Relaxed surfaces of Zn2Si2Ag2KNaO8 (P1)

Miller indices refer to the conventional cell with roughly a = 5.4 Å, b = 5.5 Å, c = 7.3 Å, alpha = 90.0°, beta = 90.0°, gamma = 90.0°. A slab's termination, or an adsorbate's site, needn't be the most stable one. Unless it was free, the lattice is the bulk crystal's, which may come from another functional.

A (011) slab (6 Ag, 3 K, 3 Na, 24 O, 6 Si and 6 Zn atoms), relaxed in r2SCAN with the first 16 atoms held:
48
Lattice="5.3425 0 0 0.0075 9.0685 0 0 0 28.2358" pbc="T T F"
K 0.029 8.039 12.143
O 2.588 8.569 12.515
O 5.028 5.648 12.903
Ag 2.713 6.226 12.886
Ag 5.342 2.102 13.171
O 2.263 1.819 13.811
Si 2.786 0.263 13.957
O 4.38 0.296 14.337
Si 0.051 5.127 14.397
O 1.672 4.873 14.53
O 4.582 3.765 14.728
Zn 2.723 3.301 15.02
O 1.993 8.477 15.111
O 4.953 6.288 15.482
Zn 0.087 8.179 15.473
Na 2.668 6.353 16.093
K 5.184 4.896 7.515
O 2.384 5.213 8.233
O 4.988 2.605 8.551
Ag 2.718 3.025 8.665
Ag 0.024 7.897 9.055
Si 2.693 5.965 9.627
O 2.172 7.526 9.597
O 4.32 6.015 9.924
Si 5.324 1.955 9.973
O 1.589 1.632 10.182
O 4.506 0.565 10.275
Zn 2.663 0.06 10.535
O 1.976 5.172 10.901
Zn 0.046 4.905 11.078
O 4.902 3.018 11.195
Na 2.62 3.077 11.684
K 0.103 2.069 16.308
O 2.613 2.699 16.92
Ag 2.824 0.325 17.12
O 5.126 8.745 17.373
Ag 0.081 5.441 17.561
O 2.404 5.069 18.152
Si 2.915 3.502 18.31
O 4.526 3.543 18.61
Si 0.198 8.376 18.911
Zn 2.986 6.627 19.034
O 1.833 8.14 19.02
Zn 0.337 2.336 19.433
O 4.76 7.041 19.426
O 2.17 2.718 19.537
O 5.154 0.583 19.882
Na 2.899 0.684 20.259

A (011) slab (12 Ag, 6 K, 6 Na, 48 O, 12 Si and 12 Zn atoms), relaxed in r2SCAN with the first 34 atoms held:
96
Lattice="9.0685 0 0 -0.0088 10.6849 0 0 0 28.649" pbc="T T F"
Na 3.167 2.703 12.143
Na 3.163 8.045 12.143
K 8.034 5.32 12.556
K 8.03 10.663 12.556
O 8.567 2.761 12.929
O 8.563 8.104 12.929
O 5.648 0.319 13.316
Ag 6.224 2.634 13.299
O 5.644 5.662 13.316
Ag 6.219 7.977 13.299
Ag 2.102 0.003 13.584
Ag 2.097 5.345 13.584
O 1.816 3.081 14.224
O 1.812 8.424 14.224
Si 0.261 2.557 14.37
Si 0.257 7.899 14.37
O 0.295 0.962 14.751
Si 5.123 5.295 14.81
O 0.291 6.305 14.751
Si 5.119 10.638 14.81
O 4.87 3.674 14.943
O 4.866 9.017 14.943
O 3.764 0.764 15.141
O 3.76 6.106 15.141
Zn 3.299 2.622 15.433
Zn 3.295 7.964 15.433
O 8.474 3.357 15.524
O 8.47 8.699 15.524
O 6.288 0.394 15.896
Zn 8.175 5.263 15.886
O 6.283 5.737 15.896
Zn 8.17 10.605 15.886
Na 6.351 2.68 16.506
Na 6.347 8.022 16.506
K 4.946 0.158 7.898
K 4.789 5.416 7.985
O 5.41 8.223 8.508
O 5.242 2.894 8.59
Na 0.606 7.4 8.584
O 2.608 0.265 8.878
O 2.402 5.862 8.858
Ag 3.058 2.532 9.105
Ag 3.331 8.13 9.157
Ag 7.833 5.113 9.545
Ag 7.862 10.585 9.528
O 7.744 8.315 9.791
O 7.595 2.983 9.93
Si 6.134 7.919 9.928
Si 5.996 2.581 9.988
O 5.992 0.955 10.28
Si 1.934 5.365 10.325
O 6.053 6.307 10.279
Si 1.966 10.621 10.313
O 1.618 8.984 10.408
O 1.654 3.744 10.496
O 0.597 0.76 10.647
O 0.516 6.155 10.637
Zn 0.116 2.619 11.013
Zn 0.097 8.002 11.143
O 5.231 3.36 11.236
O 5.388 8.708 11.174
O 3.039 0.287 11.54
Zn 4.932 5.284 11.526
O 3.033 5.793 11.493
Zn 4.941 10.597 11.527
K 2.092 5.295 16.833
K 2.047 10.617 16.822
O 2.654 2.751 17.264
O 2.747 8.098 17.298
Ag 0.382 2.575 17.611
O 8.674 0.362 17.721
O 8.753 5.654 17.746
Ag 0.502 7.906 17.91
Ag 5.4 5.257 18.064
Ag 5.319 10.581 18.079
O 5.001 2.94 18.455
O 5.155 8.235 18.477
Si 3.433 2.471 18.691
Si 3.565 7.841 18.714
O 3.422 0.87 19.009
O 3.517 6.232 19.033
O 7.958 3.519 19.162
Si 8.317 5.135 19.247
O 8.124 8.979 19.292
Si 8.322 10.606 19.266
Zn 6.502 2.353 19.42
Zn 6.724 7.757 19.484
O 6.988 5.937 19.747
O 6.942 0.6 19.791
O 2.701 3.297 19.872
Zn 2.281 5.164 19.905
O 2.874 8.671 19.899
Zn 2.193 10.373 19.931
O 0.511 0.428 20.197
O 0.478 5.233 20.299
Na 0.617 2.719 20.653

A (01-1) slab (12 Ag, 6 K, 6 Na, 48 O, 12 Si and 12 Zn atoms), relaxed in r2SCAN with the first 34 atoms held:
96
Lattice="9.1344 0 0 0.0513 10.6848 0 0 0 28.5546" pbc="T T F"
K 8.957 0.023 12.112
K 8.982 5.366 12.112
O 8.771 2.808 12.729
O 8.797 8.15 12.729
Zn 1.594 2.681 12.768
Zn 1.62 8.023 12.768
O 2.001 0.821 13.125
O 2.026 6.163 13.125
Zn 5.842 5.323 13.23
Zn 5.868 10.665 13.23
O 6.268 3.415 13.408
O 6.293 8.757 13.408
Si 7.619 2.608 13.883
Si 7.644 7.95 13.883
O 7.257 1.015 14.027
O 7.283 6.357 14.027
O 2.532 3.727 14.125
O 2.558 9.07 14.125
Si 2.716 0.005 14.328
Si 2.742 5.348 14.328
O 4.299 0.363 14.384
O 4.325 5.706 14.384
Ag 4.497 2.677 14.931
Ag 4.523 8.02 14.931
O 8.22 3.128 15.326
O 8.246 8.47 15.326
Ag 8.901 0.046 15.407
Ag 8.926 5.388 15.407
O 2.024 0.449 15.758
O 2.05 5.791 15.758
Na 1.471 2.737 16.001
Na 1.497 8.08 16.001
K 5.73 0.013 16.443
K 5.756 5.356 16.443
K 2.948 5.539 7.446
O 2.875 3.12 8.428
O 2.884 8.168 8.351
O 5.111 0.718 8.771
Zn 4.579 2.479 8.839
O 5.069 6.118 8.777
Zn 4.65 7.978 8.887
Zn 0.12 10.624 9.15
O 0.347 3.441 9.172
Zn 9.085 5.246 9.201
O 0.408 8.788 9.198
Si 1.758 2.702 9.534
Si 1.782 7.977 9.522
O 1.456 1.094 9.599
O 1.399 6.368 9.583
O 5.703 3.701 9.823
O 7.524 0.374 9.904
Si 5.87 5.332 9.945
O 7.453 5.743 9.923
O 5.797 9.048 9.897
Si 5.931 0.003 9.955
Ag 7.681 2.665 10.571
Ag 7.769 8.018 10.577
Ag 3.042 0.04 10.947
O 2.352 3.128 11.02
O 2.42 8.402 10.992
Ag 3.015 5.385 11.05
O 5.332 0.504 11.414
O 5.29 5.81 11.417
Na 4.684 2.743 11.822
Na 4.72 8.059 11.844
O 5.504 2.72 17.024
Zn 7.461 2.647 17.084
Zn 7.501 8.032 17.097
O 5.53 8.166 17.058
O 8.049 0.823 17.429
O 8.015 6.194 17.432
Zn 2.514 0.006 17.573
O 3.024 3.38 17.733
Zn 2.539 5.301 17.675
O 2.977 8.767 17.739
Si 4.385 2.576 18.246
Si 4.363 7.988 18.224
O 4.006 6.393 18.325
O 3.986 0.972 18.391
O 8.355 3.721 18.444
O 8.38 9.097 18.532
Si 8.542 5.342 18.736
Si 8.592 0.041 18.76
O 1.084 0.277 18.921
Ag 1.172 2.604 18.91
O 1.03 5.591 18.896
Ag 1.118 7.815 18.852
O 5.009 3.079 19.638
Ag 5.54 5.274 19.616
O 4.891 8.596 19.635
Ag 5.841 10.682 19.565
O 7.693 5.764 20.049
O 7.821 0.578 20.081
Na 7.057 7.931 20.121
Na 7.171 2.784 20.216
K 2.966 10.186 20.586

A (010) slab (4 Ag, 2 K, 2 Na, 16 O, 4 Si and 4 Zn atoms), relaxed in r2SCAN with the first 16 atoms held:
32
Lattice="5.3425 0 0 -0.0182 7.3255 0 0 0 24.8111" pbc="T T F"
O 4.884 4.854 10.233
Si 2.742 0.882 10.821
Na 2.598 4.542 10.762
O 4.337 0.681 11.146
O 1.923 6.833 11.239
Ag 5.298 2.827 11.284
Zn 0.017 6.378 11.352
O 2.219 2.218 11.63
O 4.984 5.835 13.181
Zn 2.68 2.689 13.484
O 4.538 3.235 13.526
Ag 2.669 6.309 13.512
K 0.003 0.882 13.995
O 1.629 4.244 14.027
Si 0.007 4.527 14.071
O 2.562 1.087 14.61
O 4.994 5.911 7.771
O 4.558 3.264 8.127
Ag 2.813 6.224 8.151
K 0.033 0.911 8.462
Zn 2.789 2.868 8.498
Si 5.317 4.61 8.642
O 1.608 4.305 8.652
O 2.537 1.12 9.189
O 4.926 4.806 15.662
Si 2.717 0.896 16.247
Na 2.616 4.477 16.234
Zn 0.085 6.474 16.463
O 4.314 0.624 16.568
O 1.911 6.818 16.613
Ag 0.083 2.627 16.748
O 2.266 2.281 16.942

A (10-1) slab (12 Ag, 6 K, 6 Na, 48 O, 12 Si and 12 Zn atoms), relaxed in r2SCAN with the first 36 atoms held:
96
Lattice="9.0775 0 0 -0.0964 10.8021 0 0 0 28.552" pbc="T T F"
Na 6.898 1.675 12.091
K 2.348 3.844 12.149
Na 6.85 7.076 12.091
K 2.3 9.245 12.149
O 4.65 1.199 12.9
O -0.027 4.313 12.886
O 4.602 6.601 12.9
O -0.076 9.714 12.886
Ag 5.466 4.328 13.194
Ag 5.418 9.729 13.194
Ag 0.799 1.154 13.257
Ag 0.751 6.555 13.257
O 7.996 2.206 14.119
O 7.948 7.607 14.119
O 3.695 3.23 14.336
Si 8.487 3.769 14.305
O 3.646 8.631 14.336
Si 8.439 9.17 14.305
Si 4.015 1.618 14.357
Si 3.966 7.02 14.357
O 2.627 0.809 14.724
O 2.579 6.21 14.724
O 7.215 4.659 14.782
O 7.167 10.06 14.782
Zn 7.047 1.088 15.404
O 0.596 3.814 15.446
Zn 2.471 4.357 15.375
Zn 6.999 6.489 15.404
O 0.547 9.215 15.446
Zn 2.423 9.758 15.375
O 5.118 1.294 15.526
O 5.07 6.695 15.526
Na 0.975 1.678 16.403
Na 0.927 7.079 16.403
K 5.503 3.847 16.461
K 5.455 9.248 16.461
K 8.712 9.628 7.728
Na 3.964 6.042 8.354
O 5.734 4.433 8.528
O 1.083 0.905 8.641
O 1.605 6.66 8.675
O 6.316 9.538 8.688
Ag 1.2 4.59 8.766
Ag 7.223 5.875 8.94
Ag 6.238 0.868 8.955
Ag 2.657 10.449 8.964
O 4.974 7.509 9.845
O 4.965 2.282 9.984
Si 5.3 3.886 9.99
O 0.563 8.716 10.026
Si 5.5 9.044 9.996
Si 0.72 1.498 10.099
O 0.429 3.117 10.067
Si 0.937 7.136 10.088
O 4.212 10.014 10.405
O 3.978 4.702 10.468
O 8.637 6.307 10.541
O 8.442 0.824 10.72
Zn 3.89 1.093 11.031
Zn 8.374 4.358 11.027
Zn 8.327 9.717 11.015
Zn 3.873 6.529 11.079
O 1.954 1.268 11.217
O 6.477 4.052 11.175
O 1.978 6.836 11.338
O 6.501 9.127 11.316
O 7.796 1.261 17.319
O 3.026 4.211 17.327
O 7.807 6.6 17.262
O 2.975 9.685 17.28
Ag 3.853 1.133 17.359
Ag 8.591 4.283 17.443
Ag 8.542 9.605 17.449
Ag 3.893 6.575 17.474
O 2.014 2.035 18.555
O 2.176 7.557 18.615
Si 2.475 3.625 18.738
Si 7.139 6.943 18.733
O 6.804 8.561 18.735
Si 2.483 9.185 18.747
Si 7.088 1.66 18.755
O 6.686 3.262 18.75
O 5.734 6.147 18.994
O 5.762 0.744 19.066
O 1.085 9.873 19.222
Zn 0.68 0.847 19.29
Zn 5.248 4.399 19.346
O 1.217 4.504 19.297
Zn 0.91 6.409 19.345
Zn 5.455 9.643 19.397
O 3.642 9.579 19.839
O 3.686 3.544 19.851
O 8.21 6.519 19.889
O 8.176 1.508 19.968
Na 3.828 1.221 20.183
K 8.299 3.995 20.855
